Relaxed structures from a DFT study of Al(iPr-amd)I2 adsorbed on Al-terminated θ-CuAl2(001)

They can include metastable forms and reference structures, such as a clean host or a free molecule. Learned potentials proposed many of the starting structures, and made any amorphous part.

A slab (Al81C8Cu30H17I2N2), relaxed in rev-vdW-DF2 with the first 60 atoms held:
140
Lattice="13.5152 0 0 0 13.5152 0 0 0 27.5" pbc="T T F"
Al 2.275 0.068 6
Al 5.474 0.428 6
Al 13.447 2.275 6
Al 3.131 2.635 6
Al 7.681 2.771 6
Al 10.88 3.131 6
Al 5.338 4.978 6
Al 8.537 5.338 6
Al 13.087 5.474 6
Al 2.771 5.834 6
Al 10.744 7.681 6
Al 0.428 8.041 6
Al 4.978 8.177 6
Al 8.177 8.537 6
Al 2.635 10.384 6
Al 5.834 10.744 6
Al 10.384 10.88 6
Al 0.068 11.24 6
Al 8.041 13.087 6
Al 11.24 13.447 6
Cu 0 0 7.218
Cu 9.461 1.352 7.218
Cu 5.406 2.703 7.218
Cu 1.352 4.055 7.218
Cu 10.812 5.406 7.218
Cu 6.758 6.758 7.218
Cu 2.703 8.109 7.218
Cu 12.164 9.461 7.218
Cu 8.109 10.812 7.218
Cu 4.055 12.164 7.218
Al 3.987 0.924 8.435
Al 7.186 1.284 8.435
Al 11.736 1.419 8.435
Al 1.419 1.779 8.435
Al 9.393 3.627 8.435
Al 12.591 3.987 8.435
Al 3.627 4.122 8.435
Al 6.826 4.482 8.435
Al 1.284 6.33 8.435
Al 4.482 6.69 8.435
Al 9.033 6.826 8.435
Al 12.232 7.186 8.435
Al 6.69 9.033 8.435
Al 9.889 9.393 8.435
Al 0.924 9.529 8.435
Al 4.122 9.889 8.435
Al 12.096 11.736 8.435
Al 1.779 12.096 8.435
Al 6.33 12.232 8.435
Al 9.529 12.591 8.435
Cu 0 0 9.653
Cu 9.461 1.352 9.653
Cu 5.406 2.703 9.653
Cu 1.352 4.055 9.653
Cu 10.812 5.406 9.653
Cu 6.758 6.758 9.653
Cu 2.703 8.109 9.653
Cu 12.164 9.461 9.653
Cu 8.109 10.812 9.653
Cu 4.055 12.164 9.653
Al 2.292 0.073 10.806
Al 5.481 0.423 10.792
Al 13.418 2.28 10.811
Al 3.124 2.616 10.813
Al 7.692 2.818 10.775
Al 10.88 3.138 10.815
Al 13.087 5.481 10.796
Al 2.817 5.818 10.755
Al 10.722 7.693 10.802
Al 0.417 8.013 10.807
Al 8.196 8.519 10.772
Al 2.642 10.39 10.826
Al 5.828 10.652 10.82
Al 10.41 10.913 10.782
Al 0.101 11.244 10.797
Al 8.024 13.121 10.794
Al 11.247 13.442 10.808
Al 5.353 4.996 10.886
Al 8.512 5.355 10.87
Al 4.99 8.101 10.915
Cu -0.001 0.008 12.119
Cu 9.471 1.369 12.106
Cu 5.363 2.702 12.103
Cu 1.336 4.013 12.098
Cu 10.799 5.415 12.118
Cu 2.659 8.14 12.089
Cu 12.181 9.451 12.113
Cu 8.143 10.889 12.081
Cu 4.085 12.084 12.147
Cu 6.706 6.741 12.375
Al 9.285 3.653 13.043
Al 3.616 4.252 13.037
Al 1.276 6.281 13.04
Al 9.916 9.378 13.015
Al 0.94 9.646 13.043
Al 4.333 9.739 13.032
Al 6.372 12.373 13
Al 3.978 0.88 13.098
Al 7.194 1.336 13.097
Al 11.756 1.493 13.076
Al 1.499 1.739 13.07
Al 12.58 3.983 13.104
Al 12.316 7.148 13.075
Al 12.086 11.733 13.089
Al 1.792 12.115 13.11
Al 9.627 12.622 13.058
Al 9.133 6.857 13.186
Al 6.773 4.342 13.252
Al 4.224 6.778 13.333
Al 7.144 9.075 13.252
Al 6.519 6.898 14.938
C 5.08 9 14.976
N 4.646 7.561 15.139
N 6.599 8.906 15.102
H 1.958 7.974 15.177
H 7.694 11.458 15.159
H 3.327 10.078 15.643
H 4.803 11.033 15.624
I 5.9 4.279 15.949
H 3.544 6.034 15.942
H 8.433 9.198 15.948
C 4.404 10.037 15.862
I 9.064 6.359 15.978
C 3.688 7.096 16.211
C 2.296 7.741 16.198
C 7.416 9.552 16.194
C 7.483 11.081 16.171
H 6.568 11.56 16.544
H 1.57 7.037 16.634
H 2.255 8.664 16.793
H 8.311 11.408 16.818
H 4.523 9.868 16.943
C 4.244 7.118 17.636
C 7.113 9.066 17.613
H 5.229 6.637 17.706
H 7.027 7.974 17.672
H 4.319 8.138 18.035
H 6.196 9.513 18.019
H 3.558 6.557 18.29
H 7.943 9.364 18.272

A slab (Al81C8Cu30H17I2N2), relaxed in rev-vdW-DF2 with the first 60 atoms held:
140
Lattice="13.5152 0 0 0 13.5152 0 0 0 27.5" pbc="T T F"
Al 2.275 0.068 6
Al 5.474 0.428 6
Al 13.447 2.275 6
Al 3.131 2.635 6
Al 7.681 2.771 6
Al 10.88 3.131 6
Al 5.338 4.978 6
Al 8.537 5.338 6
Al 13.087 5.474 6
Al 2.771 5.834 6
Al 10.744 7.681 6
Al 0.428 8.041 6
Al 4.978 8.177 6
Al 8.177 8.537 6
Al 2.635 10.384 6
Al 5.834 10.744 6
Al 10.384 10.88 6
Al 0.068 11.24 6
Al 8.041 13.087 6
Al 11.24 13.447 6
Cu 0 0 7.218
Cu 9.461 1.352 7.218
Cu 5.406 2.703 7.218
Cu 1.352 4.055 7.218
Cu 10.812 5.406 7.218
Cu 6.758 6.758 7.218
Cu 2.703 8.109 7.218
Cu 12.164 9.461 7.218
Cu 8.109 10.812 7.218
Cu 4.055 12.164 7.218
Al 3.987 0.924 8.435
Al 7.186 1.284 8.435
Al 11.736 1.419 8.435
Al 1.419 1.779 8.435
Al 9.393 3.627 8.435
Al 12.591 3.987 8.435
Al 3.627 4.122 8.435
Al 6.826 4.482 8.435
Al 1.284 6.33 8.435
Al 4.482 6.69 8.435
Al 9.033 6.826 8.435
Al 12.232 7.186 8.435
Al 6.69 9.033 8.435
Al 9.889 9.393 8.435
Al 0.924 9.529 8.435
Al 4.122 9.889 8.435
Al 12.096 11.736 8.435
Al 1.779 12.096 8.435
Al 6.33 12.232 8.435
Al 9.529 12.591 8.435
Cu 0 0 9.653
Cu 9.461 1.352 9.653
Cu 5.406 2.703 9.653
Cu 1.352 4.055 9.653
Cu 10.812 5.406 9.653
Cu 6.758 6.758 9.653
Cu 2.703 8.109 9.653
Cu 12.164 9.461 9.653
Cu 8.109 10.812 9.653
Cu 4.055 12.164 9.653
Al 13.424 2.28 10.808
Al 3.101 2.579 10.77
Al 7.677 2.765 10.818
Al 10.884 3.11 10.81
Al 5.304 4.991 10.802
Al 8.538 5.298 10.805
Al 13.091 5.5 10.816
Al 2.773 5.84 10.802
Al 10.772 7.668 10.815
Al 0.444 8.047 10.845
Al 4.985 8.19 10.793
Al 8.249 8.491 10.764
Al 2.655 10.416 10.834
Al 5.825 10.726 10.776
Al 10.443 10.892 10.788
Al 0.124 11.246 10.775
Al 7.955 13.093 10.835
Al 11.231 13.436 10.79
Al 2.281 0.043 10.901
Al 5.391 0.424 10.921
Cu 13.502 0.036 12.066
Cu 5.382 2.744 12.09
Cu 1.311 4.06 12.108
Cu 10.815 5.392 12.124
Cu 6.764 6.729 12.109
Cu 2.698 8.135 12.14
Cu 12.234 9.457 12.119
Cu 8.242 10.72 12.062
Cu 9.378 1.309 12.157
Cu 4.087 12.202 12.346
Al 7.02 1.171 13.031
Al 3.582 4.17 13.038
Al 6.694 8.995 12.979
Al 1.026 9.793 13.022
Al 9.696 12.519 13.009
Al 11.695 1.409 13.105
Al 1.467 1.788 13.095
Al 9.371 3.612 13.097
Al 12.545 3.889 13.073
Al 6.891 4.456 13.062
Al 1.267 6.337 13.106
Al 4.464 6.64 13.087
Al 9.049 6.856 13.078
Al 12.294 7.158 13.095
Al 9.986 9.303 13.083
Al 4.218 9.788 13.105
Al 12.183 11.731 13.127
Al 6.571 11.892 13.195
Al 3.998 1.139 13.327
Al 1.64 12.344 13.453
Al 4.424 12.274 14.798
C 6.288 0.416 14.934
N 4.796 0.66 15.095
N 6.426 12.411 15.054
H 4.724 3.358 15.409
H 7.856 9.941 15.433
H 8.236 1.09 15.586
H 6.984 2.328 15.62
H 9.117 12.183 15.627
C 7.179 1.265 15.827
H 6.105 9.85 15.801
I 0.69 13.369 15.859
H 3.117 1.388 16.013
C 7.066 10.257 16.136
C 4.191 1.405 16.265
I 3.402 10.459 16.344
C 7.064 11.781 16.271
C 4.58 2.883 16.394
C 8.519 12.191 16.556
H 7.038 1.1 16.907
H 3.767 3.421 16.904
H 5.494 3.036 16.983
H 8.635 13.167 17.033
H 7.295 9.807 17.114
H 6.441 12.052 17.145
H 8.968 11.445 17.227
C 4.33 0.683 17.606
H 3.943 13.17 17.557
H 5.37 0.651 17.962
H 3.736 1.218 18.364

A slab (Al81C8Cu30H17I2N2), relaxed in rev-vdW-DF2 with the first 60 atoms held:
140
Lattice="13.5152 0 0 0 13.5152 0 0 0 27.5" pbc="T T F"
Al 2.275 0.068 6
Al 5.474 0.428 6
Al 13.447 2.275 6
Al 3.131 2.635 6
Al 7.681 2.771 6
Al 10.88 3.131 6
Al 5.338 4.978 6
Al 8.537 5.338 6
Al 13.087 5.474 6
Al 2.771 5.834 6
Al 10.744 7.681 6
Al 0.428 8.041 6
Al 4.978 8.177 6
Al 8.177 8.537 6
Al 2.635 10.384 6
Al 5.834 10.744 6
Al 10.384 10.88 6
Al 0.068 11.24 6
Al 8.041 13.087 6
Al 11.24 13.447 6
Cu 0 0 7.218
Cu 9.461 1.352 7.218
Cu 5.406 2.703 7.218
Cu 1.352 4.055 7.218
Cu 10.812 5.406 7.218
Cu 6.758 6.758 7.218
Cu 2.703 8.109 7.218
Cu 12.164 9.461 7.218
Cu 8.109 10.812 7.218
Cu 4.055 12.164 7.218
Al 3.987 0.924 8.435
Al 7.186 1.284 8.435
Al 11.736 1.419 8.435
Al 1.419 1.779 8.435
Al 9.393 3.627 8.435
Al 12.591 3.987 8.435
Al 3.627 4.122 8.435
Al 6.826 4.482 8.435
Al 1.284 6.33 8.435
Al 4.482 6.69 8.435
Al 9.033 6.826 8.435
Al 12.232 7.186 8.435
Al 6.69 9.033 8.435
Al 9.889 9.393 8.435
Al 0.924 9.529 8.435
Al 4.122 9.889 8.435
Al 12.096 11.736 8.435
Al 1.779 12.096 8.435
Al 6.33 12.232 8.435
Al 9.529 12.591 8.435
Cu 0 0 9.653
Cu 9.461 1.352 9.653
Cu 5.406 2.703 9.653
Cu 1.352 4.055 9.653
Cu 10.812 5.406 9.653
Cu 6.758 6.758 9.653
Cu 2.703 8.109 9.653
Cu 12.164 9.461 9.653
Cu 8.109 10.812 9.653
Cu 4.055 12.164 9.653
Al 2.289 0.09 10.794
Al 13.448 2.269 10.836
Al 3.131 2.607 10.801
Al 7.678 2.766 10.817
Al 10.903 3.113 10.811
Al 5.325 4.979 10.814
Al 8.527 5.306 10.806
Al 13.095 5.486 10.819
Al 2.79 5.824 10.817
Al 10.733 7.69 10.807
Al 0.422 8.031 10.817
Al 4.989 8.214 10.8
Al 8.2 8.537 10.802
Al 2.608 10.403 10.801
Al 10.387 10.916 10.796
Al 0.067 11.25 10.837
Al 8.01 13.079 10.834
Al 11.226 13.434 10.792
Al 5.472 0.419 10.861
Al 5.842 10.766 10.858
Cu 13.513 0.005 12.129
Cu 9.445 1.328 12.131
Cu 5.397 2.685 12.12
Cu 1.353 4.042 12.133
Cu 10.819 5.399 12.124
Cu 6.762 6.764 12.123
Cu 2.705 8.117 12.127
Cu 12.165 9.486 12.131
Cu 8.132 10.828 12.103
Cu 4.045 12.199 12.124
Al 7.145 1.17 13.042
Al 1.606 1.712 13.024
Al 9.063 6.887 13.047
Al 11.914 11.816 13.036
Al 11.709 1.405 13.114
Al 9.349 3.631 13.084
Al 12.563 3.893 13.07
Al 3.643 4.134 13.103
Al 6.86 4.462 13.085
Al 1.239 6.339 13.082
Al 4.474 6.644 13.082
Al 12.269 7.189 13.083
Al 6.662 9.054 13.09
Al 9.883 9.381 13.083
Al 0.949 9.617 13.07
Al 4.153 9.898 13.078
Al 1.786 12.108 13.112
Al 6.272 12.136 13.237
Al 9.389 12.624 13.337
Al 4.119 0.894 13.381
Al 6.492 11.059 15.535
H 7.22 6.89 15.606
H 8.836 8.824 15.849
H 2.958 9.296 15.881
I 4.745 0.955 15.968
I 8.816 12.526 16.122
H 8.778 6.499 16.377
H 3.514 11.705 16.437
C 7.839 7.061 16.501
N 6.998 9.432 16.469
C 8.149 8.553 16.672
N 5.151 10.566 16.828
C 2.765 9.754 16.866
H 1.741 10.157 16.851
C 3.757 10.891 17.142
C 5.847 9.467 17.162
H 7.315 6.632 17.367
H 4.939 7.575 17.575
H 2.799 8.961 17.626
H 9.822 8.262 18.022
C 8.891 8.847 17.982
H 9.148 9.912 18.048
C 5.392 8.413 18.128
C 3.608 11.475 18.55
H 6.239 8.017 18.698
H 2.58 11.835 18.701
H 4.293 12.323 18.684
H 4.649 8.809 18.826
H 8.292 8.579 18.865
H 3.823 10.729 19.33

A slab (Al81C8Cu30H17I2N2), relaxed in rev-vdW-DF2 with the first 60 atoms held:
140
Lattice="13.5152 0 0 0 13.5152 0 0 0 27.5" pbc="T T F"
Al 2.275 0.068 6
Al 5.474 0.428 6
Al 13.447 2.275 6
Al 3.131 2.635 6
Al 7.681 2.771 6
Al 10.88 3.131 6
Al 5.338 4.978 6
Al 8.537 5.338 6
Al 13.087 5.474 6
Al 2.771 5.834 6
Al 10.744 7.681 6
Al 0.428 8.041 6
Al 4.978 8.177 6
Al 8.177 8.537 6
Al 2.635 10.384 6
Al 5.834 10.744 6
Al 10.384 10.88 6
Al 0.068 11.24 6
Al 8.041 13.087 6
Al 11.24 13.447 6
Cu 0 0 7.218
Cu 9.461 1.352 7.218
Cu 5.406 2.703 7.218
Cu 1.352 4.055 7.218
Cu 10.812 5.406 7.218
Cu 6.758 6.758 7.218
Cu 2.703 8.109 7.218
Cu 12.164 9.461 7.218
Cu 8.109 10.812 7.218
Cu 4.055 12.164 7.218
Al 3.987 0.924 8.435
Al 7.186 1.284 8.435
Al 11.736 1.419 8.435
Al 1.419 1.779 8.435
Al 9.393 3.627 8.435
Al 12.591 3.987 8.435
Al 3.627 4.122 8.435
Al 6.826 4.482 8.435
Al 1.284 6.33 8.435
Al 4.482 6.69 8.435
Al 9.033 6.826 8.435
Al 12.232 7.186 8.435
Al 6.69 9.033 8.435
Al 9.889 9.393 8.435
Al 0.924 9.529 8.435
Al 4.122 9.889 8.435
Al 12.096 11.736 8.435
Al 1.779 12.096 8.435
Al 6.33 12.232 8.435
Al 9.529 12.591 8.435
Cu 0 0 9.653
Cu 9.461 1.352 9.653
Cu 5.406 2.703 9.653
Cu 1.352 4.055 9.653
Cu 10.812 5.406 9.653
Cu 6.758 6.758 9.653
Cu 2.703 8.109 9.653
Cu 12.164 9.461 9.653
Cu 8.109 10.812 9.653
Cu 4.055 12.164 9.653
Al 2.344 0.084 10.778
Al 5.475 0.434 10.838
Al 3.126 2.619 10.767
Al 7.697 2.78 10.815
Al 5.322 4.966 10.823
Al 8.515 5.304 10.79
Al 13.086 5.475 10.811
Al 2.781 5.808 10.815
Al 10.724 7.702 10.795
Al 0.436 8.004 10.81
Al 4.982 8.189 10.826
Al 8.186 8.541 10.793
Al 2.669 10.368 10.819
Al 5.841 10.729 10.812
Al 10.401 10.889 10.792
Al 0.153 11.194 10.761
Al 8.028 13.121 10.825
Al 11.236 13.426 10.77
Al 13.395 2.278 10.855
Al 10.846 3.136 10.891
Cu 5.373 2.682 12.125
Cu 10.791 5.457 12.083
Cu 6.73 6.75 12.119
Cu 2.716 8.086 12.13
Cu 12.193 9.441 12.109
Cu 8.126 10.817 12.123
Cu 4.117 12.167 12.115
Cu 0.154 13.427 12.062
Cu 1.273 4.019 12.156
Cu 9.554 1.396 12.267
Al 1.675 1.699 12.958
Al 12.436 3.915 13.048
Al 9.023 6.931 13.002
Al 12.148 11.702 13.002
Al 7.164 1.31 13.113
Al 3.578 4.078 13.115
Al 6.883 4.434 13.061
Al 1.251 6.315 13.094
Al 4.442 6.563 13.074
Al 12.287 7.165 13.07
Al 6.663 9.041 13.089
Al 9.908 9.378 13.098
Al 0.962 9.568 13.079
Al 4.177 9.872 13.107
Al 1.889 12.021 13.1
Al 6.4 12.319 13.052
Al 9.654 12.5 13.052
Al 11.992 1.105 13.16
Al 9.411 3.834 13.284
Al 4.165 0.833 13.4
Al 9.811 1.479 14.732
C 11.669 3.142 14.927
N 11.783 1.602 15.017
N 10.176 3.38 15.059
H 9.051 5.951 15.323
H 0.884 0.489 15.426
H 0.09 3.902 15.561
H 12.592 12.436 15.579
H 12.255 4.993 15.848
C 12.553 3.936 15.884
I 4.277 0.555 16.009
H 0.826 2.139 16.085
H 8.455 3.73 16.122
C 12.445 0.995 16.223
C 0.454 1.118 16.222
C 9.531 5.558 16.235
C 9.513 4.03 16.253
H 10.544 5.979 16.293
H 11.023 12.827 16.338
I 8.293 0.339 16.435
C 12.101 13.028 16.37
H 12.516 3.605 16.931
H 12.04 1.518 17.108
H 8.956 5.942 17.091
H 0.859 0.746 17.175
H 12.487 12.666 17.334
H 10.14 2.434 17.636
C 9.952 3.516 17.631
H 10.844 4.037 18.001
H 9.141 3.703 18.35

A slab (Al81C8Cu30H17I2N2), relaxed in rev-vdW-DF2 with the first 60 atoms held:
140
Lattice="13.5152 0 0 0 13.5152 0 0 0 27.5" pbc="T T F"
Al 2.275 0.068 6
Al 5.474 0.428 6
Al 13.447 2.275 6
Al 3.131 2.635 6
Al 7.681 2.771 6
Al 10.88 3.131 6
Al 5.338 4.978 6
Al 8.537 5.338 6
Al 13.087 5.474 6
Al 2.771 5.834 6
Al 10.744 7.681 6
Al 0.428 8.041 6
Al 4.978 8.177 6
Al 8.177 8.537 6
Al 2.635 10.384 6
Al 5.834 10.744 6
Al 10.384 10.88 6
Al 0.068 11.24 6
Al 8.041 13.087 6
Al 11.24 13.447 6
Cu 0 0 7.218
Cu 9.461 1.352 7.218
Cu 5.406 2.703 7.218
Cu 1.352 4.055 7.218
Cu 10.812 5.406 7.218
Cu 6.758 6.758 7.218
Cu 2.703 8.109 7.218
Cu 12.164 9.461 7.218
Cu 8.109 10.812 7.218
Cu 4.055 12.164 7.218
Al 3.987 0.924 8.435
Al 7.186 1.284 8.435
Al 11.736 1.419 8.435
Al 1.419 1.779 8.435
Al 9.393 3.627 8.435
Al 12.591 3.987 8.435
Al 3.627 4.122 8.435
Al 6.826 4.482 8.435
Al 1.284 6.33 8.435
Al 4.482 6.69 8.435
Al 9.033 6.826 8.435
Al 12.232 7.186 8.435
Al 6.69 9.033 8.435
Al 9.889 9.393 8.435
Al 0.924 9.529 8.435
Al 4.122 9.889 8.435
Al 12.096 11.736 8.435
Al 1.779 12.096 8.435
Al 6.33 12.232 8.435
Al 9.529 12.591 8.435
Cu 0 0 9.653
Cu 9.461 1.352 9.653
Cu 5.406 2.703 9.653
Cu 1.352 4.055 9.653
Cu 10.812 5.406 9.653
Cu 6.758 6.758 9.653
Cu 2.703 8.109 9.653
Cu 12.164 9.461 9.653
Cu 8.109 10.812 9.653
Cu 4.055 12.164 9.653
Al 2.294 0.075 10.798
Al 13.459 2.268 10.837
Al 3.14 2.603 10.786
Al 7.685 2.783 10.807
Al 10.912 3.118 10.811
Al 5.322 4.981 10.812
Al 8.521 5.32 10.808
Al 13.097 5.5 10.787
Al 2.795 5.825 10.807
Al 10.719 7.688 10.803
Al 0.433 8.034 10.826
Al 4.965 8.204 10.815
Al 8.171 8.536 10.836
Al 5.808 10.731 10.798
Al 10.395 10.894 10.812
Al 0.125 11.217 10.792
Al 8.005 13.096 10.793
Al 11.244 13.428 10.814
Al 5.459 0.433 10.868
Al 2.667 10.384 10.897
Cu 9.477 1.349 12.126
Cu 5.417 2.685 12.114
Cu 1.368 4.037 12.119
Cu 10.798 5.392 12.112
Cu 6.741 6.775 12.136
Cu 2.698 8.122 12.135
Cu 12.181 9.449 12.127
Cu 8.11 10.794 12.119
Cu 4.063 12.206 12.128
Cu 0.033 13.507 12.133
Al 1.641 1.711 13.01
Al 6.493 9.105 13.027
Al 7.198 1.224 13.088
Al 11.776 1.471 13.082
Al 9.322 3.642 13.069
Al 12.596 3.971 13.085
Al 3.649 4.114 13.1
Al 6.836 4.482 13.096
Al 1.245 6.312 13.071
Al 4.445 6.625 13.085
Al 9.041 6.869 13.078
Al 12.266 7.136 13.055
Al 9.889 9.354 13.093
Al 12.077 11.738 13.071
Al 1.767 11.984 13.087
Al 6.355 12.245 13.07
Al 9.564 12.569 13.084
Al 0.881 9.439 13.252
Al 4.144 0.909 13.389
Al 3.96 9.988 13.367
H 1.073 0.54 15.537
Al 2.734 10.534 15.621
H 13.138 11.926 15.766
I 5.006 1.119 15.924
I 0.999 8.5 16.029
H 6.359 10.792 15.968
H 5.243 8.492 16.255
C 1.104 0.617 16.637
H 2.053 1.1 16.908
N 2.087 11.865 16.885
C 13.164 12.09 16.858
H 0.27 1.262 16.956
C 6.349 10.914 17.065
H 12.321 12.746 17.117
N 3.894 10.638 17.161
C 5.268 8.649 17.347
H 13.025 11.116 17.347
H 6.28 11.99 17.28
C 0.975 12.739 17.256
H 7.303 10.532 17.459
H 6.212 8.234 17.727
C 5.168 10.142 17.664
C 3.15 11.626 17.67
H 4.431 8.091 17.792
H 0.977 12.849 18.356
H 5.189 10.26 18.763
H 3.308 13.438 18.797
C 3.432 12.357 18.946
H 4.45 12.166 19.3
H 2.726 12.039 19.73
